Relaxed structures: Pnma Ni2Si(001) on P63/mmc Ti2AlC(0001)

6 cells of Ni2Si(001) on 14 of Ti2AlC(0001), with [110] along [11-20]; the film is strained by +4.7% and −1.1% in the plane and −1.3% along its normal. The learned potential PET-MAD placed the film on the substrate, for up to three pairs of terminations. DFT then relaxed up to 6 Å on each side of the interface, with the rest of the substrate held and the rest of the film rigid, and the same atoms of each slab alone.

The interface (28 Al, 28 C, 96 Ni, 48 Si and 56 Ti atoms), relaxed in r2SCAN+rVV10:
256
Lattice="-6.104 0 0 1.526 -18.5018 0 0 0 40.32" pbc="T T F"
Al -4.572 -16.742 7.25
Al -1.52 -16.742 7.25
Al -3.046 -14.099 7.25
Al 0.006 -14.099 7.25
Al -4.572 -11.456 7.25
Al -1.52 -11.456 7.25
Al -3.046 -8.812 7.25
Al 0.006 -8.812 7.25
Al -4.572 -6.169 7.25
Al -1.52 -6.169 7.25
Al -3.046 -3.526 7.25
Al 0.006 -3.526 7.25
Al -4.572 -0.883 7.25
Al -1.52 -0.883 7.25
Ti -3.051 -17.621 9.483
Ti 0.001 -17.621 9.483
Ti -4.577 -14.978 9.483
Ti -1.525 -14.978 9.483
Ti -3.051 -12.335 9.483
Ti 0.001 -12.335 9.483
Ti -4.577 -9.692 9.483
Ti -1.525 -9.692 9.483
Ti -3.051 -7.049 9.483
Ti 0.001 -7.049 9.483
Ti -4.577 -4.406 9.483
Ti -1.525 -4.406 9.483
Ti -3.051 -1.763 9.483
Ti 0.001 -1.763 9.483
C -3.051 -15.859 10.646
C 0.001 -15.859 10.646
C -4.577 -13.216 10.646
C -1.525 -13.216 10.646
C -3.051 -10.573 10.646
C 0.001 -10.573 10.646
C -4.577 -7.93 10.646
C -1.525 -7.93 10.646
C -3.051 -5.287 10.646
C 0.001 -5.287 10.646
C -4.577 -2.644 10.646
C -1.525 -2.644 10.646
C -6.103 -0.001 10.646
C -3.051 -0.001 10.646
Ti -4.577 -16.74 11.792
Ti -1.525 -16.74 11.792
Ti -3.051 -14.097 11.792
Ti 0.001 -14.097 11.792
Ti -4.577 -11.454 11.792
Ti -1.525 -11.454 11.792
Ti -3.051 -8.811 11.792
Ti 0.001 -8.811 11.792
Ti -4.577 -6.168 11.792
Ti -1.525 -6.168 11.792
Ti -3.051 -3.525 11.792
Ti 0.001 -3.525 11.792
Ti -4.577 -0.881 11.792
Ti -1.525 -0.881 11.792
Al -3.052 -17.621 14.041
Al 0 -17.621 14.041
Al -4.578 -14.978 14.041
Al -1.526 -14.978 14.041
Al -3.052 -12.335 14.041
Al 0 -12.335 14.041
Al -4.578 -9.691 14.041
Al -1.526 -9.691 14.041
Al -3.052 -7.048 14.041
Al 0 -7.048 14.041
Al -4.578 -4.405 14.041
Al -1.526 -4.405 14.041
Al -3.052 -1.762 14.041
Al 0 -1.762 14.041
Ti -4.596 -16.735 16.316
Ti -1.504 -16.713 16.299
Ti -3.049 -14.101 16.311
Ti -0.02 -14.107 16.34
Ti -4.611 -11.483 16.295
Ti -1.519 -11.489 16.311
Ti -3.046 -8.812 16.308
Ti -0.019 -8.819 16.321
Ti -4.568 -6.171 16.335
Ti -1.504 -6.17 16.334
Ti -3.011 -3.523 16.281
Ti 0.025 -3.526 16.302
Ti -4.566 -0.868 16.278
Ti -1.488 -0.861 16.284
C -1.493 -18.466 17.41
C -3.053 -15.848 17.44
C -4.599 -13.246 17.439
C -3.053 -10.599 17.402
C -0.035 -10.605 17.445
C -4.586 -7.948 17.433
C -4.541 -2.621 17.412
C -1.474 -2.615 17.433
C -6.099 0.001 17.419
C -0.015 -15.86 17.511
C -1.524 -13.24 17.491
C -1.526 -7.942 17.517
C -3.01 -5.276 17.488
C 0.016 -5.293 17.476
Ti -3.013 -17.606 18.526
Ti -4.594 -9.763 18.521
Ti -2.989 -1.697 18.499
Ti -4.572 -14.993 18.615
Ti -3.08 -12.345 18.552
Ti -1.567 -9.753 18.627
Ti -3.064 -7.064 18.601
Ti -4.529 -4.351 18.553
Ti -1.499 -4.334 18.618
Ti 0.056 -1.745 18.63
Ti -0.009 -17.633 18.674
Ti -1.558 -14.995 18.68
Ti 0.013 -12.358 18.749
Ti 0.013 -7.089 18.665
Si -4.321 -18.313 20.518
Si -3.352 -3.002 20.515
Ni -3.897 -13.524 20.622
Ni -0.203 -10.132 20.623
Si -0.995 -5.753 20.645
Ni -2.124 -16.741 20.676
Si 0.072 -14.386 20.741
Si -1.746 -11.867 20.731
Si -4.302 -11.257 20.708
Si -4.588 -8.509 20.687
Ni -1.54 -1.294 20.683
Ni -5.334 -4.178 20.824
Ni -2.67 -7.305 20.934
Ni -3.94 -0.807 21.247
Ni -4.559 -16.165 21.254
Ni -2.698 -9.762 21.339
Ni -5.18 -6.573 21.543
Ni -1.51 -3.728 21.571
Si -0.54 -17.865 21.789
Ni 0.198 -12.374 21.772
Si -3.369 -5.24 21.769
Si -5.847 -2.229 21.837
Si -2.692 -14.862 21.856
Si -0.855 -8.365 21.855
Ni -0.629 -15.627 22.506
Ni -3 -12.321 22.573
Ni -5.028 -9.63 22.62
Ni -3.821 -3.125 22.682
Ni -6.071 -0.084 22.684
Ni -1.424 -6.288 22.775
Ni -4.762 -14.121 23.042
Ni -2.624 -17.027 23.135
Ni -1.081 -10.777 23.078
Ni -1.866 -1.637 23.147
Ni -3.424 -7.79 23.165
Ni -5.717 -4.648 23.222
Si -4.718 -16.294 23.74
Si -3.937 -0.794 23.722
Si -0.779 -13.083 23.751
Si -3.138 -10.099 23.787
Si -5.472 -6.976 23.851
Si -1.705 -3.912 23.86
Ni -0.391 -17.725 24.096
Ni -2.522 -14.552 24.087
Ni -4.959 -11.638 24.084
Ni -1.118 -8.484 24.118
Ni -3.457 -5.393 24.086
Ni -5.689 -2.256 24.137
Ni -3.971 -18.098 25.008
Ni -0.137 -15.004 24.951
Ni -2.461 -11.963 24.974
Ni -4.767 -8.875 24.994
Ni -3.226 -2.637 25.017
Ni -0.955 -5.764 25.056
Si -1.908 -16.46 25.304
Si -4.219 -13.443 25.267
Si -0.397 -10.366 25.28
Si -2.699 -7.249 25.298
Si -4.957 -4.126 25.329
Si -1.164 -1.059 25.309
Ni -4.022 -15.673 25.992
Ni -0.207 -12.589 25.992
Ni -2.496 -9.506 25.992
Ni -4.785 -6.422 25.992
Ni -0.97 -3.338 25.992
Ni -3.259 -0.255 25.992
Ni 0.174 -17.217 26.553
Ni -2.115 -14.133 26.553
Ni -4.404 -11.05 26.553
Ni -0.589 -7.966 26.553
Ni -2.878 -4.882 26.553
Ni -5.167 -1.799 26.553
Si -3.852 -18.055 27.247
Si -0.037 -14.971 27.247
Si -2.326 -11.887 27.247
Si -4.615 -8.804 27.247
Si -0.8 -5.72 27.247
Si -3.089 -2.636 27.247
Ni -2.082 -16.558 27.576
Ni -4.371 -13.474 27.576
Ni -0.556 -10.391 27.576
Ni -2.845 -7.307 27.576
Ni -5.134 -4.223 27.576
Ni -1.319 -1.14 27.576
Ni -4.517 -16.153 28.416
Ni -0.702 -13.069 28.416
Ni -2.991 -9.985 28.416
Ni -5.28 -6.902 28.416
Ni -1.465 -3.818 28.416
Ni -3.754 -0.734 28.416
Si -0.458 -17.747 28.708
Si -2.747 -14.663 28.708
Si -5.036 -11.579 28.708
Si -1.221 -8.496 28.708
Si -3.51 -5.412 28.708
Si -5.799 -2.328 28.708
Ni -0.639 -15.482 29.452
Ni -2.928 -12.398 29.452
Ni -5.217 -9.315 29.452
Ni -1.402 -6.231 29.452
Ni -3.691 -3.147 29.452
Ni -5.98 -0.064 29.452
Ni -2.557 -17.019 30.003
Ni -4.846 -13.936 30.003
Ni -1.031 -10.852 30.003
Ni -3.32 -7.769 30.003
Ni -5.609 -4.685 30.003
Ni -1.794 -1.601 30.003
Si -4.666 -16.213 30.683
Si -0.851 -13.129 30.683
Si -3.14 -10.045 30.683
Si -5.429 -6.962 30.683
Si -1.614 -3.878 30.683
Si -3.903 -0.794 30.683
Ni -0.299 -17.691 30.915
Ni -2.588 -14.607 30.915
Ni -4.877 -11.523 30.915
Ni -1.062 -8.44 30.915
Ni -3.351 -5.356 30.915
Ni -5.64 -2.272 30.915
Ni -3.937 -18.054 31.909
Ni -0.122 -14.97 31.909
Ni -2.411 -11.887 31.909
Ni -4.7 -8.803 31.909
Ni -0.885 -5.72 31.909
Ni -3.174 -2.636 31.909
Si -1.883 -16.434 32.366
Si -4.172 -13.35 32.366
Si -0.357 -10.266 32.366
Si -2.646 -7.183 32.366
Si -4.935 -4.099 32.366
Si -1.12 -1.016 32.366
Ni -3.989 -15.634 32.733
Ni -0.174 -12.55 32.733
Ni -2.463 -9.467 32.733
Ni -4.752 -6.383 32.733
Ni -0.937 -3.3 32.733
Ni -3.226 -0.216 32.733
Ni 0.219 -17.143 33.114
Ni -2.07 -14.059 33.114
Ni -4.359 -10.975 33.114
Ni -0.544 -7.892 33.114
Ni -2.833 -4.808 33.114
Ni -5.122 -1.724 33.114

The strained slab of Pnma Ni2Si(001) alone (96 Ni and 48 Si atoms), relaxed in r2SCAN+rVV10:
144
Lattice="-6.104 0 0 1.526 -18.5018 0 0 0 25.6" pbc="T T F"
Si -3.916 -18.026 6.476
Si -0.101 -14.942 6.477
Si -2.39 -11.858 6.477
Si -4.678 -8.773 6.478
Si -0.864 -5.691 6.477
Si -3.154 -2.609 6.475
Ni -2.038 -16.556 6.759
Ni -4.327 -13.473 6.759
Ni -0.511 -10.388 6.759
Ni -2.8 -7.304 6.759
Ni -5.09 -4.221 6.759
Ni -1.276 -1.138 6.759
Ni -4.454 -16.03 7.495
Ni -0.639 -12.947 7.495
Ni -2.927 -9.862 7.496
Ni -5.216 -6.777 7.496
Ni -1.403 -3.695 7.495
Ni -3.692 -0.613 7.495
Si -2.63 -14.602 7.749
Si -4.919 -11.519 7.75
Si -1.102 -8.434 7.748
Si -3.391 -5.348 7.747
Si -5.683 -2.267 7.749
Si -0.342 -17.686 7.75
Ni -0.644 -15.534 8.595
Ni -2.933 -12.451 8.596
Ni -5.222 -9.367 8.596
Ni -1.407 -6.283 8.597
Ni -3.697 -3.198 8.596
Ni -5.986 -0.115 8.595
Ni -2.594 -17.046 9.123
Ni -4.884 -13.962 9.123
Ni -1.069 -10.879 9.123
Ni -3.358 -7.794 9.123
Ni -5.647 -4.709 9.123
Ni -1.832 -1.627 9.123
Si -4.687 -16.24 9.776
Si -0.873 -13.156 9.777
Si -3.161 -10.072 9.777
Si -5.451 -6.989 9.777
Si -1.636 -3.905 9.777
Si -3.925 -0.822 9.776
Ni -0.342 -17.735 10.069
Ni -2.631 -14.652 10.069
Ni -4.92 -11.568 10.069
Ni -1.105 -8.485 10.068
Ni -3.395 -5.401 10.068
Ni -5.683 -2.317 10.069
Ni -3.986 -18.11 10.979
Ni -0.171 -15.026 10.979
Ni -2.46 -11.942 10.979
Ni -4.749 -8.859 10.979
Ni -0.934 -5.775 10.979
Ni -3.223 -2.691 10.979
Si -1.912 -16.505 11.278
Si -4.201 -13.421 11.278
Si -0.386 -10.337 11.278
Si -2.675 -7.254 11.277
Si -4.964 -4.17 11.278
Si -1.149 -1.086 11.278
Ni -4.023 -15.687 11.967
Ni -0.208 -12.604 11.967
Ni -2.497 -9.52 11.967
Ni -4.786 -6.436 11.967
Ni -0.971 -3.353 11.967
Ni -3.26 -0.269 11.967
Ni 0.174 -17.231 12.528
Ni -2.115 -14.148 12.528
Ni -4.404 -11.064 12.528
Ni -0.589 -7.98 12.528
Ni -2.878 -4.897 12.528
Ni -5.167 -1.813 12.528
Si -3.853 -18.069 13.223
Si -0.038 -14.985 13.223
Si -2.327 -11.902 13.223
Si -4.616 -8.818 13.223
Si -0.801 -5.734 13.223
Si -3.09 -2.651 13.223
Ni -2.082 -16.572 13.552
Ni -4.371 -13.489 13.552
Ni -0.556 -10.405 13.552
Ni -2.845 -7.322 13.552
Ni -5.135 -4.238 13.552
Ni -1.319 -1.154 13.552
Ni -4.517 -16.167 14.392
Ni -0.702 -13.083 14.392
Ni -2.991 -10 14.392
Ni -5.28 -6.916 14.392
Ni -1.465 -3.832 14.392
Ni -3.754 -0.749 14.392
Si -0.458 -17.761 14.684
Si -2.747 -14.677 14.684
Si -5.037 -11.594 14.684
Si -1.221 -8.51 14.684
Si -3.51 -5.426 14.684
Si -5.799 -2.343 14.684
Ni -0.639 -15.496 15.427
Ni -2.928 -12.413 15.427
Ni -5.217 -9.329 15.427
Ni -1.402 -6.245 15.427
Ni -3.691 -3.162 15.427
Ni -5.98 -0.078 15.427
Ni -2.557 -17.034 15.978
Ni -4.846 -13.95 15.978
Ni -1.031 -10.866 15.978
Ni -3.32 -7.783 15.978
Ni -5.609 -4.699 15.978
Ni -1.794 -1.615 15.978
Si -4.666 -16.227 16.659
Si -0.851 -13.143 16.659
Si -3.14 -10.06 16.659
Si -5.429 -6.976 16.659
Si -1.614 -3.892 16.659
Si -3.903 -0.809 16.659
Ni -0.3 -17.705 16.891
Ni -2.589 -14.621 16.891
Ni -4.878 -11.538 16.891
Ni -1.063 -8.454 16.891
Ni -3.352 -5.37 16.891
Ni -5.641 -2.287 16.891
Ni -3.938 -18.068 17.885
Ni -0.123 -14.985 17.885
Ni -2.412 -11.901 17.885
Ni -4.701 -8.818 17.885
Ni -0.886 -5.734 17.885
Ni -3.175 -2.65 17.885
Si -1.884 -16.448 18.342
Si -4.173 -13.364 18.342
Si -0.358 -10.281 18.342
Si -2.647 -7.197 18.342
Si -4.936 -4.113 18.342
Si -1.121 -1.03 18.342
Ni -3.989 -15.648 18.708
Ni -0.174 -12.565 18.708
Ni -2.463 -9.481 18.708
Ni -4.752 -6.397 18.708
Ni -0.937 -3.314 18.708
Ni -3.226 -0.23 18.708
Ni 0.218 -17.157 19.089
Ni -2.071 -14.073 19.089
Ni -4.36 -10.99 19.089
Ni -0.545 -7.906 19.089
Ni -2.834 -4.822 19.089
Ni -5.123 -1.739 19.089
